Relaxed structures: Fm-3m Pd(110) on C2/m MgV2O6(001)

6 cells of Pd(110) on 4 of MgV2O6(001), with [1-1-1] along [010]; the film is strained by +2.8% and −3.2% in the plane and +0.9% along its normal. The learned potential PET-MAD placed the film on the substrate, for up to three pairs of terminations. DFT then relaxed up to 6 Å on each side of the interface, with the rest of the substrate held and the rest of the film rigid, and the same atoms of each slab alone.

The interface (Mg12O72Pd54V24), relaxed in r2SCAN+rVV10:
162
Lattice="-6.9376 0 0 0 -9.2424 0 0 0 44.8" pbc="T T F"
O -5.202 -8.192 7.181
O -1.734 -8.192 7.181
O -6.937 -3.571 7.181
O -3.468 -3.571 7.181
V -6.934 -7.957 7.828
V -3.466 -7.957 7.828
V -5.2 -3.336 7.828
V -1.731 -3.336 7.828
O -6.933 -6.405 8.306
O -3.464 -6.405 8.306
O -5.199 -1.784 8.306
O -1.73 -1.784 8.306
O -6.934 -8.873 9.228
O -3.466 -8.873 9.228
O -5.2 -4.252 9.228
O -1.731 -4.252 9.228
Mg -3.472 -5.304 9.991
Mg -0.003 -5.304 9.991
Mg -5.207 -0.683 9.991
Mg -1.738 -0.683 9.991
O -5.202 -6.439 10.695
O -1.733 -6.439 10.695
O -6.936 -1.818 10.695
O -3.468 -1.818 10.695
O -5.202 -8.888 11.732
O -1.733 -8.888 11.732
O -6.936 -4.267 11.732
O -3.467 -4.267 11.732
V -5.202 -7.269 12.139
V -1.733 -7.269 12.139
V -6.936 -2.647 12.139
V -3.467 -2.647 12.139
O -3.469 -7.018 12.684
O 0 -7.018 12.684
O -5.203 -2.397 12.684
O -1.734 -2.397 12.684
O -5.203 -5.579 13.432
O -1.734 -5.579 13.432
O -3.469 -0.958 13.432
O 0 -0.958 13.432
V -3.469 -5.316 13.966
V 0 -5.316 13.966
V -5.203 -0.694 13.966
V -1.734 -0.694 13.966
O -5.203 -8.306 14.362
O -1.734 -8.306 14.362
O -3.469 -3.685 14.362
O 0 -3.685 14.362
O -3.469 -6.146 15.424
O 0 -6.146 15.424
O -5.203 -1.525 15.424
O -1.734 -1.525 15.424
Mg -5.203 -7.28 16.097
Mg -1.734 -7.28 16.097
Mg -3.469 -2.659 16.097
Mg 0 -2.659 16.097
O -3.469 -8.414 16.771
O 0 -8.414 16.771
O -5.203 -3.792 16.771
O -1.734 -3.792 16.771
O -5.203 -6.253 17.832
O -1.734 -6.253 17.832
O -3.469 -1.632 17.832
O 0 -1.632 17.832
V -5.203 -4.623 18.228
V -1.734 -4.623 18.228
V -3.469 -0.001 18.228
V 0 -0.001 18.228
O -5.203 -8.981 18.762
O -1.734 -8.981 18.762
O -3.469 -4.359 18.762
O 0 -4.359 18.762
O -3.469 -7.541 19.51
O 0 -7.541 19.51
O -5.203 -2.92 19.51
O -1.734 -2.92 19.51
V -1.735 -7.291 20.044
V -6.937 -2.658 20.046
V -3.47 -2.656 20.049
V -5.203 -7.288 20.053
O -5.2 -5.667 20.447
O -1.735 -5.661 20.415
O -3.473 -1.037 20.458
O 0.001 -1.039 20.463
O -5.2 -8.117 21.503
O -1.736 -8.091 21.509
O -6.93 -3.491 21.489
O -3.478 -3.489 21.493
Mg -1.72 -4.67 22.139
Mg -5.197 -4.622 22.178
Mg -3.48 -0.002 22.209
Mg -0.015 -0.022 22.21
O -6.912 -5.738 22.861
O -3.467 -5.726 22.886
O -1.788 -1.061 22.928
O -5.178 -1.091 22.978
O -1.736 -3.625 23.818
O -6.851 -8.208 23.932
O -5.259 -3.601 23.924
O -3.494 -8.192 23.972
V -6.876 -6.616 24.292
V -3.46 -6.593 24.328
V -1.783 -2.068 24.283
V -5.219 -2.022 24.371
O -1.701 -6.294 24.852
O -0.058 -1.762 24.898
O -5.175 -6.244 24.958
O -3.474 -1.883 25.011
Pd -5.544 -4.968 26.597
Pd -3.234 -3.319 26.643
Pd -3.253 -8.024 26.73
Pd -5.447 -0.372 26.651
Pd -0.993 -6.455 26.758
Pd -0.849 -1.797 26.782
Pd -0.896 -8.76 28.047
Pd -5.561 -7.246 28.009
Pd -3.284 -5.646 28.003
Pd -0.919 -4.14 28.029
Pd -5.493 -2.668 28.012
Pd -3.192 -1.082 28.078
Pd -3.233 -7.994 29.435
Pd -0.931 -6.451 29.416
Pd -5.554 -4.931 29.419
Pd -3.225 -3.389 29.443
Pd -0.895 -1.852 29.435
Pd -5.534 -0.307 29.42
Pd -0.917 -8.774 30.812
Pd -5.551 -7.231 30.807
Pd -3.236 -5.693 30.812
Pd -0.917 -4.159 30.815
Pd -5.539 -2.616 30.808
Pd -3.227 -1.076 30.829
Pd -3.232 -8.006 32.215
Pd -0.92 -6.466 32.215
Pd -5.545 -4.925 32.215
Pd -3.232 -3.385 32.215
Pd -0.92 -1.845 32.215
Pd -5.545 -0.304 32.215
Pd -0.919 -8.776 33.573
Pd -5.545 -7.235 33.573
Pd -3.232 -5.695 33.573
Pd -0.919 -4.155 33.573
Pd -5.545 -2.614 33.573
Pd -3.232 -1.074 33.573
Pd -3.226 -8.003 34.959
Pd -0.913 -6.463 34.959
Pd -5.538 -4.923 34.959
Pd -3.226 -3.382 34.959
Pd -0.913 -1.842 34.959
Pd -5.538 -0.301 34.959
Pd -0.913 -8.775 36.375
Pd -5.538 -7.234 36.375
Pd -3.225 -5.694 36.375
Pd -0.913 -4.154 36.375
Pd -5.538 -2.613 36.375
Pd -3.225 -1.073 36.375
Pd -3.226 -8.006 37.663
Pd -0.913 -6.466 37.663
Pd -5.538 -4.925 37.663
Pd -3.226 -3.385 37.663
Pd -0.913 -1.845 37.663
Pd -5.538 -0.304 37.663

The strained slab of Fm-3m Pd(110) alone (Pd54), relaxed in r2SCAN+rVV10:
54
Lattice="-6.9376 0 0 0 -9.2424 0 0 0 24" pbc="T T F"
Pd -3.229 -8.018 6.532
Pd -0.917 -6.477 6.532
Pd -5.542 -4.937 6.532
Pd -3.229 -3.396 6.532
Pd -0.917 -1.856 6.532
Pd -5.542 -0.316 6.532
Pd -0.918 -8.788 7.81
Pd -5.543 -7.247 7.81
Pd -3.231 -5.707 7.81
Pd -0.918 -4.167 7.81
Pd -5.543 -2.626 7.81
Pd -3.231 -1.086 7.81
Pd -3.232 -8.018 9.231
Pd -0.919 -6.477 9.231
Pd -5.544 -4.937 9.231
Pd -3.232 -3.396 9.231
Pd -0.919 -1.856 9.231
Pd -5.544 -0.316 9.231
Pd -0.92 -8.788 10.615
Pd -5.545 -7.248 10.615
Pd -3.233 -5.707 10.615
Pd -0.92 -4.167 10.615
Pd -5.545 -2.627 10.615
Pd -3.233 -1.086 10.615
Pd -3.234 -8.018 12.006
Pd -0.921 -6.478 12.006
Pd -5.546 -4.937 12.006
Pd -3.234 -3.397 12.006
Pd -0.921 -1.857 12.006
Pd -5.546 -0.316 12.006
Pd -0.921 -8.788 13.364
Pd -5.546 -7.247 13.364
Pd -3.233 -5.707 13.364
Pd -0.921 -4.167 13.364
Pd -5.546 -2.626 13.364
Pd -3.233 -1.086 13.364
Pd -3.227 -8.015 14.75
Pd -0.915 -6.475 14.75
Pd -5.54 -4.935 14.75
Pd -3.227 -3.394 14.75
Pd -0.915 -1.854 14.75
Pd -5.54 -0.313 14.75
Pd -0.914 -8.787 16.166
Pd -5.539 -7.247 16.166
Pd -3.227 -5.706 16.166
Pd -0.914 -4.166 16.166
Pd -5.539 -2.625 16.166
Pd -3.227 -1.085 16.166
Pd -3.227 -8.018 17.454
Pd -0.915 -6.478 17.454
Pd -5.54 -4.937 17.454
Pd -3.227 -3.397 17.454
Pd -0.915 -1.857 17.454
Pd -5.54 -0.316 17.454
